Relaxed structures from a DFT study of these cases:
- an O vacancy with added F near the interface of amorphous HfO2 on amorphous SiO2
- an O vacancy near the interface of amorphous HfO2 on amorphous SiO2

They can include metastable forms and reference structures, such as a clean host or a free molecule. Learned potentials proposed many of the starting structures, and made any amorphous part.

A periodic cell (FHf40O150Si35, charge +1), relaxed in r2SCAN:
226
Lattice="11 0 0 0 11 0 0 0 24.3671" pbc="T T T"
O 6.96 3.671 0.041
Hf 8.001 7.355 0.129
Si 7.932 2.363 0.153
Hf 3.256 10.74 0.218
O 0.735 8.691 0.535
O 1.138 3.242 0.588
O 6.979 1.246 0.919
Hf 4.302 7.598 0.889
O 9.249 2.802 1.047
Hf 10.536 4.623 1.111
O 6.215 8.017 1.229
O 1.572 0.235 1.277
Hf 10.758 10.336 1.336
O 9.006 8.71 1.402
O 8.686 5.817 1.468
Hf 7.228 10.081 1.477
O 3.934 0.876 1.87
O 3.387 9.261 1.879
O 8.988 0.145 1.984
Hf 2.173 2.064 2.074
O 0.624 5.84 2.28
O 4.129 3.374 2.519
O 3.432 6.702 2.475
Hf 5.62 1.953 2.676
O 0.157 1.451 2.927
O 5.807 10.793 2.921
O 7.347 3.006 2.97
O 0.185 9.116 2.993
Hf 9.214 1.885 3.096
O 9.797 4.11 3.213
Hf 7.882 4.964 3.195
Hf 1.631 7.631 3.224
O 7.532 9.153 3.315
Hf 9.317 8.28 3.426
O 1.513 3.431 3.485
Hf 3.705 10.441 3.499
O 5.972 5.502 3.628
Hf 4.01 5.087 3.659
O 2.509 0.974 3.928
Hf 0.362 4.988 4.309
O 8.339 6.654 4.316
O 8.178 0.601 4.377
O 10.919 7.097 4.412
O 2.753 8.746 4.477
O 5.347 1.696 4.62
O 2.189 5.965 4.585
Hf 6.664 10.124 4.854
Hf 1.109 1.933 5.027
O 10.004 2.323 5.187
O 4.673 10.193 5.226
O 3.873 3.885 5.316
O 9.284 9.076 5.335
O 7.643 4.42 5.445
O 6.158 8.187 5.456
O 4.492 6.296 5.575
O 0.293 0.135 5.718
Hf 6.567 6.232 5.704
O 1.294 3.878 5.827
O 10.199 5.278 6.021
Hf 9.21 0.326 6.092
Hf 4.144 8.385 6.139
Hf 9.873 7.301 6.241
Hf 4.472 2.209 6.341
O 2.45 1.652 6.628
Hf 9.078 3.618 6.58
Hf 2.812 5.189 6.587
O 7.305 10.656 6.705
O 8.082 6.786 7.059
O 0.512 8.047 7.122
O 8.411 1.827 7.18
Hf 0.836 10.085 7.3
O 2.79 9.722 7.375
O 4.913 0.575 7.54
O 3.237 7.025 7.492
O 5.953 2.895 7.587
O 9.809 10.337 7.806
O 0.08 3.095 7.943
O 3.469 3.711 7.936
O 5.115 8.778 7.894
O 1.299 5.53 7.983
O 5.89 5.781 8.066
Hf 6.794 0.995 8.244
Hf 1.891 2.267 8.531
O 8.856 4.256 8.501
O 0.9 0.514 8.731
Hf 1.724 7.425 8.791
Hf 7.842 6.055 8.967
Hf 4.058 10.342 8.96
Hf 5.169 4.032 9.235
Hf 10.886 4.663 9.226
O 9.868 6.539 9.16
Hf 4.944 7.39 9.331
O 3.382 1.279 9.506
O 0.478 8.976 9.555
O 6.128 10.47 9.602
O 8.475 1.155 9.671
O 3.225 8.499 9.681
O 6.97 7.634 9.785
Hf 10.118 10.87 9.773
O 3.875 5.796 9.932
O 6.023 2.222 10.053
O 6.924 4.646 10.201
O 1.437 3.557 10.269
O 1.125 6.26 10.451
Hf 8.037 2.937 10.609
O 9.111 9.312 10.674
Hf 10.436 7.696 10.824
O 9.899 3.755 10.905
O 4.053 3.647 11
Hf 7.086 9.363 10.994
O 10.858 0.98 11.193
O 5.15 8.354 11.308
O 3.942 10.602 11.303
Hf 4.279 1.674 11.387
Hf 2.711 5.088 11.487
O 8.931 6.654 11.723
Hf 0.339 2.686 11.934
Si 4.21 9.315 12.248
O 7.334 10.874 12.195
O 2.452 1.949 12.318
O 7.93 2.4 12.462
O 0.403 7.767 12.501
O 5.482 1.608 12.933
O 7.25 8.161 12.949
O 1.233 4.424 13.003
O 3.715 5.832 13.041
O 2.92 8.726 13.035
Si 7.035 1.182 13.088
Si 8.389 6.989 13.189
O 5.224 9.71 13.491
Si 1.996 1.537 13.848
O 0.46 1.993 13.821
O 7.759 5.735 13.973
O 2.194 10.977 14.048
Si 0.071 7.62 14.06
O 9.885 4.266 14.151
O 9.459 7.681 14.191
Si 6.227 8.648 14.177
Si 2.253 9.419 14.364
Si 0.451 4.664 14.452
Si 4.424 6.036 14.48
O 7.415 0.853 14.622
O 5.432 7.317 14.565
O 0.591 6.248 14.723
O 0.797 8.865 14.765
O 2.952 2.348 14.862
O 5.242 4.704 14.904
Si 8.55 4.711 14.965
O 7.512 3.512 15.3
O 7.174 9.318 15.297
O 3.373 6.291 15.702
O 3.153 9.212 15.679
Si 7.732 10.793 15.777
Si 6.034 3.766 15.938
O 0.805 3.951 15.871
O 9.297 10.926 16.206
Si 3.576 2.113 16.332
O 5.142 2.47 16.295
O 9.037 5.456 16.323
O 3.329 0.605 16.778
O 0.408 1.436 16.852
Si 3.332 10.037 17.046
O 6.935 0.112 17.141
Si 0.97 2.955 17.137
F 6.406 4.449 17.31
Si 3.749 6.236 17.281
Si 10.069 0.672 17.429
O 2.596 2.912 17.385
O 4.79 9.647 17.534
O 5.185 6.949 17.591
O 4.002 4.706 17.763
Si 8.947 5.747 17.913
O 2.627 7.002 18.126
O 9.205 1.855 18.152
O 2.304 9.606 18.212
Si 6.111 10.232 18.199
O 7.639 6.547 18.303
O 10.213 6.625 18.431
O 0.255 3.433 18.515
O 10.363 10.595 18.606
O 8.833 4.374 18.733
Si 6.333 7.328 18.696
O 6.828 8.871 18.672
Si 9.739 3.104 19.048
Si 2.399 8.257 19.116
O 5.815 0.19 19.456
Si 10.549 7.336 19.849
O 1.015 7.995 19.845
Si 9.77 10.217 20.075
O 5.773 6.957 20.166
O 3.585 8.421 20.222
O 9.598 8.612 20.179
O 8.304 10.842 20.302
Si 6.877 0.511 20.623
O 9.592 2.819 20.649
O 7.068 2.098 20.766
O 10.431 6.223 21.034
Si 4.602 7.529 21.128
O 10.772 10.851 21.188
Si 8.258 2.829 21.585
O 3.748 6.303 21.743
O 7.739 4.309 21.971
O 6.262 10.931 21.992
O 5.335 8.458 22.266
Si 0.34 0.308 22.622
O 0.913 1.846 22.598
O 5.128 4.26 22.629
Si 10.617 6.567 22.615
O 1.001 7.468 22.613
O 2.516 4.093 22.804
Si 3.785 5.138 22.885
O 1.652 10.264 22.936
O 8.455 2.025 23.005
Si 6.075 9.708 22.997
Si 6.623 4.627 23.117
O 9.385 7.44 23.133
Si 1.891 2.778 23.52
Si 1.537 8.657 23.526
O 10.717 5.305 23.645
O 6.737 6.152 23.561
O 10.367 0.017 23.85
O 3.131 8.614 23.847
O 7.453 9.332 23.774
O 3.024 1.772 24.111
O 3.882 5.904 24.301
O 5.21 10.249 24.282

A periodic cell (FHf40O150Si35, charge -1), relaxed in r2SCAN:
226
Lattice="11 0 0 0 11 0 0 0 24.3671" pbc="T T T"
O 7.005 3.703 0.083
Si 7.964 2.384 0.187
Hf 8.031 7.361 0.155
Hf 3.305 10.762 0.209
O 1.198 3.265 0.565
O 0.782 8.743 0.566
O 6.989 1.267 0.921
Hf 4.33 7.61 0.891
O 9.283 2.812 1.078
Hf 10.583 4.621 1.13
O 6.242 8.017 1.241
O 1.639 0.264 1.26
O 9.027 8.726 1.399
Hf 10.805 10.42 1.391
O 8.72 5.836 1.495
Hf 7.242 10.085 1.474
O 3.979 0.894 1.862
O 3.429 9.279 1.871
O 8.981 0.155 1.971
Hf 2.217 2.094 2.067
O 0.659 5.857 2.264
O 4.157 3.385 2.518
O 3.454 6.711 2.466
Hf 5.644 1.96 2.691
O 0.144 1.365 2.875
O 5.827 10.793 2.923
O 7.367 3.017 2.98
O 0.197 9.137 2.998
Hf 9.232 1.884 3.104
O 9.82 4.118 3.221
Hf 7.909 4.973 3.226
Hf 1.634 7.635 3.204
O 7.539 9.141 3.302
O 1.502 3.434 3.413
Hf 9.332 8.282 3.407
Hf 3.723 10.454 3.494
O 5.99 5.505 3.639
Hf 4.023 5.096 3.673
O 2.53 0.996 3.914
Hf 0.398 4.977 4.319
O 8.359 6.668 4.335
O 8.177 0.594 4.363
O 10.928 7.096 4.385
O 2.752 8.755 4.457
O 5.349 1.687 4.624
O 2.202 5.975 4.572
Hf 6.672 10.1 4.851
Hf 1.132 1.964 5.014
O 10.016 2.311 5.161
O 4.682 10.174 5.215
O 3.889 3.883 5.311
O 9.29 9.093 5.304
O 7.666 4.426 5.449
O 6.157 8.166 5.446
O 4.488 6.285 5.571
O 0.303 0.147 5.704
Hf 6.556 6.217 5.729
O 1.286 3.876 5.818
O 10.197 5.294 6.015
Hf 9.216 0.323 6.073
Hf 4.128 8.365 6.129
Hf 9.854 7.297 6.208
Hf 4.462 2.204 6.344
O 2.439 1.649 6.618
Hf 9.114 3.607 6.582
Hf 2.766 5.15 6.582
O 7.306 10.642 6.693
O 8.394 1.823 7.143
O 8.079 6.81 7.063
O 0.485 8.021 7.118
O 2.788 9.716 7.346
Hf 0.834 10.061 7.265
O 3.163 7.018 7.44
O 4.902 0.56 7.527
O 5.939 2.89 7.574
O 9.8 10.308 7.768
O 3.445 3.688 7.929
O 5.099 8.738 7.881
O 0.014 3.051 7.993
O 1.277 5.497 8.028
O 5.874 5.777 8.032
Hf 6.782 0.982 8.227
Hf 1.84 2.251 8.521
O 8.817 4.253 8.475
O 0.888 0.476 8.693
Hf 1.698 7.4 8.802
Hf 4.051 10.33 8.946
Hf 7.827 6.047 8.95
Hf 5.137 4.011 9.23
Hf 10.846 4.63 9.238
O 9.828 6.501 9.243
Hf 4.936 7.366 9.335
O 3.341 1.256 9.489
O 0.458 8.951 9.548
O 8.449 1.139 9.638
O 6.115 10.443 9.582
O 3.214 8.475 9.657
Hf 10.091 10.833 9.734
O 6.968 7.61 9.796
O 3.847 5.778 9.917
O 5.989 2.207 10.028
O 6.89 4.643 10.182
O 1.399 3.536 10.265
O 1.114 6.279 10.509
Hf 7.983 2.92 10.587
O 9.088 9.287 10.651
O 9.843 3.729 10.891
Hf 10.446 7.694 10.885
O 4.013 3.621 10.979
Hf 7.079 9.358 11.011
O 10.84 0.948 11.125
O 5.152 8.319 11.278
O 3.909 10.562 11.254
Hf 4.192 1.651 11.388
Hf 2.658 5.058 11.491
Hf 0.273 2.651 11.917
O 9.008 6.681 11.884
O 7.349 10.917 12.138
Si 4.208 9.284 12.203
O 2.375 1.907 12.312
O 7.86 2.439 12.443
O 0.387 7.968 12.557
O 5.43 1.558 12.887
O 1.103 4.371 12.971
O 3.631 5.785 13.027
O 7.285 8.232 12.979
O 2.963 8.652 13.014
Si 6.995 1.197 13.059
Si 8.433 7.088 13.321
O 5.242 9.729 13.402
Si 1.873 1.437 13.825
O 0.332 1.879 13.758
O 2.09 10.869 13.936
O 7.767 5.894 14.141
Si 0.09 7.679 14.111
O 9.721 4.219 14.162
Si 6.176 8.649 14.168
O 9.489 7.861 14.288
Si 0.291 4.631 14.412
O 5.388 7.293 14.427
Si 2.361 9.358 14.366
Si 4.401 5.963 14.463
O 7.422 0.868 14.573
O 0.478 6.213 14.622
O 2.767 2.236 14.871
O 5.165 4.631 14.884
O 0.99 8.729 14.928
Si 8.417 4.703 15.057
O 7.05 9.36 15.329
O 7.279 3.674 15.44
O 3.429 9.307 15.57
O 3.386 6.363 15.689
O 0.702 3.941 15.81
Si 7.646 10.841 15.773
O 4.924 2.396 16.279
Si 5.77 3.829 16.324
O 9.194 10.928 16.273
Si 3.381 2.043 16.362
O 9.109 5.358 16.39
O 2.991 0.54 16.821
O 0.255 1.493 16.835
Si 3.312 9.995 17.03
O 6.825 0.258 17.088
Si 0.877 2.993 17.108
Si 4.021 6.21 17.188
O 4.771 4.818 17.317
O 2.467 2.937 17.368
Si 9.97 0.721 17.465
O 5.135 7.38 17.469
F 6.645 3.499 17.671
O 4.691 9.923 17.785
Si 8.864 5.747 17.931
O 2.284 9.169 17.963
O 7.489 6.53 18.057
O 9.122 1.882 18.248
Si 6.126 10.384 18.226
O 2.871 6.549 18.291
O 0.152 3.513 18.471
O 10.069 6.694 18.464
Si 6.332 7.496 18.541
O 6.926 9.013 18.562
O 10.341 10.644 18.63
O 8.778 4.47 18.902
Si 2.488 7.95 19.018
Si 9.679 3.166 19.08
O 5.942 0.284 19.535
O 1.1 7.745 19.764
Si 10.571 7.305 19.863
O 5.851 7.086 20.045
Si 9.842 10.255 20.123
O 3.582 8.375 20.164
O 9.75 8.65 20.262
O 8.386 10.851 20.459
Si 6.972 0.57 20.715
O 9.657 2.865 20.695
O 7.144 2.156 20.849
Si 4.672 7.56 21.047
O 10.43 6.21 21.067
O 10.878 10.901 21.196
Si 8.341 2.886 21.642
O 3.889 6.299 21.698
O 7.822 4.364 22.041
O 6.305 0.005 22.07
O 5.371 8.515 22.195
Si 0.406 0.344 22.643
O 0.976 1.879 22.597
Si 10.639 6.579 22.634
O 1.01 7.505 22.63
O 5.189 4.25 22.654
O 2.58 4.121 22.775
Si 3.858 5.159 22.86
Si 6.113 9.72 22.993
O 1.71 10.292 22.955
O 8.527 2.067 23.053
Si 6.671 4.651 23.155
O 9.404 7.444 23.154
Si 1.964 2.808 23.505
Si 1.567 8.684 23.548
O 6.739 6.181 23.587
O 10.755 5.323 23.67
O 3.166 8.62 23.844
O 7.483 9.324 23.769
O 10.433 0.056 23.872
O 3.098 1.796 24.081
O 3.911 5.93 24.274
O 5.253 10.222 24.301

A periodic cell (FHf40O150Si35, charge +1), relaxed in r2SCAN:
226
Lattice="11 0 0 0 11 0 0 0 24.3671" pbc="T T T"
O 6.892 3.72 0.168
Hf 7.958 7.372 0.174
Hf 3.241 10.825 0.205
Si 7.825 2.385 0.272
O 0.675 8.789 0.537
O 1.113 3.291 0.582
Hf 4.238 7.665 0.895
O 6.865 1.278 1.017
O 9.195 2.813 1.063
O 1.558 0.31 1.227
Hf 10.511 4.652 1.155
O 6.162 8.046 1.233
O 8.946 8.72 1.422
Hf 10.736 10.453 1.388
O 8.649 5.839 1.483
Hf 7.168 10.098 1.516
O 3.903 0.927 1.86
O 3.339 9.313 1.871
O 8.909 0.172 1.973
Hf 2.14 2.123 2.079
O 0.59 5.886 2.278
O 4.087 3.414 2.534
O 3.391 6.75 2.476
Hf 5.566 1.986 2.72
O 0.078 1.389 2.872
O 5.73 10.802 2.948
O 7.3 3.04 2.995
O 0.139 9.163 2.989
Hf 9.168 1.906 3.114
O 9.758 4.14 3.217
Hf 7.842 4.992 3.229
Hf 1.573 7.66 3.223
O 7.475 9.176 3.337
O 1.429 3.459 3.426
Hf 9.274 8.316 3.429
Hf 3.646 10.473 3.507
O 5.932 5.545 3.636
Hf 3.967 5.132 3.675
O 2.465 1.026 3.912
Hf 0.337 5.003 4.336
O 8.298 6.695 4.333
O 8.118 0.621 4.374
O 10.87 7.126 4.403
O 2.687 8.781 4.476
O 2.143 5.999 4.583
O 5.319 1.698 4.659
Hf 6.59 10.151 4.871
Hf 1.076 2.001 5.02
O 9.958 2.348 5.164
O 4.599 10.212 5.239
O 3.849 3.914 5.318
O 9.252 9.123 5.325
O 7.601 4.455 5.447
O 6.097 8.212 5.46
O 4.435 6.322 5.57
O 0.246 0.184 5.694
Hf 6.505 6.261 5.715
O 1.243 3.905 5.833
O 10.14 5.317 6.034
Hf 9.161 0.345 6.078
Hf 4.077 8.397 6.138
Hf 9.81 7.33 6.224
Hf 4.426 2.243 6.357
O 2.403 1.665 6.611
Hf 9.042 3.635 6.575
Hf 2.727 5.185 6.583
O 7.256 10.669 6.71
O 8.028 6.838 7.062
O 0.442 8.061 7.132
O 8.355 1.845 7.163
Hf 0.787 10.104 7.245
O 2.735 9.729 7.377
O 4.858 0.598 7.549
O 3.146 7.045 7.468
O 5.908 2.922 7.597
O 9.764 10.329 7.774
O 3.408 3.719 7.934
O 5.059 8.788 7.893
O 10.978 3.074 7.997
O 1.233 5.549 8.03
O 5.824 5.809 8.046
Hf 6.745 1.005 8.235
Hf 1.807 2.274 8.493
O 8.775 4.274 8.485
O 0.849 0.5 8.691
Hf 1.665 7.457 8.795
Hf 7.778 6.07 8.941
Hf 3.995 10.367 8.954
Hf 5.101 4.048 9.231
Hf 10.807 4.661 9.213
O 9.771 6.524 9.271
Hf 4.902 7.409 9.328
O 3.295 1.296 9.511
O 0.41 8.98 9.582
O 6.079 10.479 9.606
O 8.414 1.149 9.662
O 3.182 8.512 9.686
Hf 10.066 10.831 9.738
O 6.935 7.632 9.816
O 3.814 5.814 9.909
O 5.95 2.235 10.051
O 1.394 3.577 10.235
O 6.856 4.666 10.19
O 1.083 6.335 10.506
Hf 7.961 2.948 10.573
O 9.046 9.288 10.661
O 9.835 3.724 10.88
Hf 10.41 7.712 10.898
O 3.984 3.67 11.01
Hf 7.041 9.391 10.997
O 10.833 0.918 11.154
O 5.129 8.35 11.298
O 3.893 10.609 11.278
Hf 4.204 1.695 11.376
Hf 2.614 5.121 11.433
Hf 0.293 2.649 11.828
O 9.031 6.638 11.966
Si 4.185 9.322 12.209
O 7.355 10.904 12.212
O 2.389 1.921 12.347
O 7.834 2.473 12.442
O 0.329 8.046 12.591
O 1.022 4.447 12.83
O 5.421 1.587 12.911
O 3.51 5.941 13.021
O 7.258 8.204 12.983
O 2.934 8.697 13.012
Si 6.987 1.222 13.058
Si 8.413 7.092 13.359
O 5.224 9.763 13.417
O 1.639 10.79 13.743
Si 1.792 1.373 13.782
O 0.336 2.046 13.755
Si 0.03 7.682 14.121
O 7.761 5.9 14.243
Si 6.197 8.719 14.159
O 9.683 4.148 14.282
Si 0.27 4.616 14.277
Si 2.203 9.404 14.288
Si 4.357 6.086 14.383
O 9.435 7.881 14.354
O 5.384 7.367 14.488
O 7.405 0.996 14.616
O 5.122 4.653 14.584
O 0.358 6.184 14.577
O 2.803 1.792 14.954
O 0.991 8.619 15.003
Si 8.441 4.742 15.14
O 7.14 9.449 15.268
O 3.296 9.621 15.443
O 0.971 3.941 15.558
Si 7.757 10.914 15.734
O 7.265 3.803 15.753
O 3.515 6.293 15.779
Si 5.636 3.877 15.912
O 5.041 2.382 16.134
O 9.337 0.107 16.157
Si 3.52 1.899 16.391
O 9.187 5.359 16.471
O 0.406 1.599 16.881
Si 1.103 3.074 16.878
Si 3.479 9.958 16.994
O 7.083 0.206 17.176
O 3.309 0.542 17.226
O 2.663 2.984 17.249
O 5.058 4.704 17.203
Si 4.213 6.101 17.236
O 5.007 9.67 17.318
Si 10.086 0.806 17.414
O 5.372 7.177 17.581
O 2.546 9.034 17.925
O 0.336 4.048 17.996
Si 9.069 5.853 17.955
Si 6.254 10.215 18.125
O 9.273 2.012 18.236
O 7.658 6.349 18.399
O 3.087 6.406 18.367
O 10.277 6.699 18.494
O 7.068 8.884 18.594
O 10.372 10.72 18.581
Si 6.476 7.384 18.726
F 9.007 4.425 18.96
Si 2.685 7.853 19.028
O 0.416 3.365 19.316
O 5.841 0.068 19.424
Si 9.825 2.994 19.367
O 1.284 7.694 19.768
Si 10.742 7.346 19.921
O 3.768 8.349 20.138
Si 9.842 10.305 20.071
O 5.971 7.021 20.216
O 9.906 8.7 20.201
O 8.327 10.813 20.299
Si 6.863 0.428 20.61
O 6.975 2.031 20.752
O 9.428 2.795 20.881
O 10.446 6.238 21.066
Si 4.723 7.504 21.145
O 10.773 0.035 21.167
Si 8.03 2.767 21.725
O 3.841 6.266 21.684
O 7.561 4.266 22.041
O 6.241 10.869 21.968
O 5.339 8.429 22.336
Si 0.312 0.4 22.649
O 0.862 1.939 22.599
O 0.921 7.576 22.611
Si 10.575 6.616 22.662
O 2.43 4.173 22.772
O 5.027 4.225 22.778
Si 3.718 5.178 22.9
O 1.61 10.344 22.916
Si 6.066 9.702 23.04
O 8.214 1.956 23.108
O 9.287 7.44 23.108
Si 6.512 4.641 23.242
Si 1.86 2.846 23.516
Si 1.483 8.754 23.538
O 6.65 6.176 23.612
O 10.699 5.365 23.687
O 3.08 8.697 23.836
O 7.445 9.362 23.807
O 10.331 0.092 23.859
O 3.017 1.84 24.05
O 3.754 6.002 24.275
O 5.193 10.279 24.292

A periodic cell (FHf40O150Si35, charge +1), relaxed in r2SCAN:
226
Lattice="11 0 0 0 11 0 0 0 24.3671" pbc="T T T"
O 6.929 3.656 0.139
Si 7.899 2.348 0.216
Hf 7.965 7.34 0.174
Hf 3.248 10.827 0.183
O 1.146 3.291 0.581
O 0.707 8.783 0.568
Hf 4.248 7.674 0.876
O 6.94 1.233 0.955
O 9.243 2.782 1.046
Hf 10.528 4.644 1.14
O 1.582 0.324 1.228
O 6.179 8.023 1.233
O 8.957 8.678 1.434
Hf 10.771 10.454 1.41
O 8.661 5.802 1.464
Hf 7.199 10.078 1.518
O 3.924 0.933 1.837
O 3.344 9.311 1.863
O 8.943 0.14 2.01
Hf 2.169 2.137 2.082
O 0.592 5.888 2.272
O 4.102 3.411 2.519
O 3.403 6.749 2.461
Hf 5.589 1.979 2.695
O 0.101 1.388 2.89
O 5.752 10.811 2.937
O 7.322 3.027 2.966
O 0.154 9.169 3.01
Hf 9.185 1.898 3.114
O 9.771 4.13 3.209
Hf 7.854 4.98 3.215
Hf 1.585 7.66 3.211
O 7.484 9.174 3.349
O 1.45 3.469 3.421
Hf 9.288 8.322 3.445
Hf 3.661 10.476 3.49
O 5.94 5.536 3.619
Hf 3.972 5.133 3.66
O 2.488 1.032 3.91
Hf 0.339 5.007 4.329
O 8.299 6.691 4.317
O 8.124 0.629 4.381
O 10.874 7.126 4.41
O 2.707 8.782 4.462
O 5.327 1.722 4.635
O 2.149 6.004 4.572
Hf 6.6 10.162 4.871
Hf 1.082 2.001 5.014
O 9.962 2.354 5.168
O 4.608 10.226 5.227
O 3.85 3.924 5.309
O 9.254 9.119 5.349
O 7.602 4.45 5.432
O 6.101 8.223 5.46
O 4.443 6.33 5.558
O 0.25 0.192 5.708
Hf 6.512 6.271 5.681
O 1.244 3.909 5.827
O 10.14 5.317 6.029
Hf 9.164 0.359 6.088
Hf 4.081 8.412 6.131
Hf 9.814 7.325 6.242
Hf 4.431 2.255 6.342
O 2.407 1.684 6.612
Hf 9.036 3.646 6.575
Hf 2.73 5.194 6.571
O 7.252 10.687 6.715
O 8.012 6.825 7.051
O 0.456 8.067 7.124
O 8.356 1.858 7.17
Hf 0.785 10.109 7.263
O 2.737 9.754 7.354
O 4.85 0.617 7.541
O 3.155 7.051 7.465
O 5.903 2.937 7.598
O 9.761 10.354 7.787
O 3.408 3.738 7.933
O 5.05 8.81 7.892
O 10.976 3.086 8.012
O 1.237 5.545 8.017
O 5.807 5.816 8.077
Hf 6.735 1.029 8.235
Hf 1.809 2.298 8.491
O 8.769 4.293 8.485
O 0.859 0.519 8.702
Hf 1.662 7.451 8.785
Hf 7.767 6.086 8.947
Hf 3.98 10.391 8.947
Hf 5.09 4.062 9.24
Hf 10.8 4.681 9.213
O 9.783 6.564 9.19
Hf 4.88 7.424 9.321
O 3.296 1.331 9.519
O 0.413 8.997 9.559
O 6.052 10.514 9.598
O 8.406 1.172 9.672
O 3.159 8.536 9.667
Hf 10.065 10.875 9.745
O 6.915 7.662 9.796
O 3.777 5.842 9.934
O 5.94 2.258 10.063
O 6.85 4.683 10.201
O 1.381 3.595 10.265
O 1.05 6.324 10.486
Hf 7.941 2.963 10.596
O 9.042 9.325 10.647
Hf 10.394 7.733 10.845
O 9.817 3.748 10.888
O 3.971 3.695 11.024
Hf 7.029 9.416 10.965
O 10.835 0.944 11.176
O 5.091 8.387 11.281
O 3.849 10.638 11.283
Hf 4.172 1.718 11.399
Hf 2.586 5.132 11.448
O 8.962 6.639 11.816
Hf 0.267 2.684 11.854
Si 4.145 9.347 12.205
O 7.32 10.911 12.204
O 2.378 1.979 12.412
O 7.825 2.471 12.464
O 0.318 7.967 12.551
O 5.404 1.602 12.923
O 0.976 4.456 12.907
O 7.223 8.212 12.89
O 2.896 8.731 13.028
Si 6.966 1.221 13.068
O 3.445 5.937 13.067
Si 8.353 7.059 13.222
O 5.186 9.768 13.419
Si 1.756 1.43 13.837
O 0.289 2.081 13.791
O 1.661 10.845 13.788
O 7.651 5.852 14.04
Si 10.996 7.659 14.087
Si 6.171 8.691 14.089
O 9.384 7.799 14.241
Si 2.167 9.43 14.313
O 9.624 4.211 14.361
Si 0.221 4.633 14.356
Si 4.331 6.084 14.404
O 5.38 7.338 14.406
O 7.38 0.957 14.623
O 5.054 4.634 14.622
O 0.375 6.205 14.641
O 0.897 8.671 14.952
O 2.689 1.871 15.063
Si 8.337 4.858 15.109
O 7.118 9.367 15.213
O 3.228 9.59 15.512
O 0.801 3.989 15.729
Si 7.694 10.824 15.706
O 7.218 3.881 15.785
O 3.6 6.38 15.848
Si 5.578 3.866 15.953
O 4.949 2.386 16.186
O 9.272 10.924 16.152
O 8.969 5.763 16.334
Si 3.423 1.932 16.491
O 0.195 1.627 16.911
Si 0.915 3.075 17.018
O 6.941 0.086 17.11
Si 3.452 9.936 17.057
O 3.358 0.528 17.271
O 4.949 4.625 17.252
Si 4.355 6.135 17.271
Si 9.956 0.695 17.4
O 2.474 2.929 17.4
O 4.934 9.463 17.434
O 5.738 6.948 17.542
Si 9.297 5.918 17.87
O 2.475 9.109 18.04
O 8.921 1.759 18.096
Si 6.24 10.065 18.127
O 9.801 4.221 18.242
O 0.241 3.913 18.387
O 3.3 6.552 18.42
O 10.546 6.746 18.379
O 7.174 8.801 18.563
O 10.353 10.694 18.596
F 7.433 3.736 18.747
O 8.028 6.301 18.744
Si 6.711 7.257 18.786
Si 8.802 3.029 19.013
Si 2.77 7.929 19.115
O 5.872 10.929 19.435
Si 10.856 7.321 19.894
O 1.414 7.64 19.893
Si 9.861 10.263 20.091
O 6.036 6.995 20.228
O 3.864 8.421 20.214
O 9.993 8.659 20.172
O 8.333 10.714 20.363
Si 6.863 0.323 20.634
O 9.232 2.954 20.55
O 6.949 1.93 20.765
O 10.488 6.214 21.023
O 10.768 0.011 21.189
Si 4.793 7.481 21.162
Si 8.011 2.781 21.651
O 3.89 6.236 21.656
O 7.469 4.247 21.997
O 6.208 10.813 21.994
O 5.402 8.345 22.402
O 0.832 1.938 22.611
Si 10.564 6.59 22.627
O 0.892 7.576 22.631
Si 0.298 0.393 22.666
O 2.412 4.173 22.748
O 4.988 4.19 22.844
Si 3.702 5.177 22.894
O 1.599 10.342 22.932
O 8.341 2.003 23.029
O 9.252 7.385 23.063
Si 6.082 9.655 23.079
Si 6.488 4.601 23.256
Si 1.863 2.839 23.499
Si 1.481 8.746 23.547
O 10.697 5.346 23.665
O 6.641 6.124 23.659
O 3.085 8.703 23.814
O 7.479 9.353 23.826
O 10.326 0.076 23.884
O 3.029 1.823 23.995
O 3.71 6.028 24.252
O 5.2 10.226 24.325
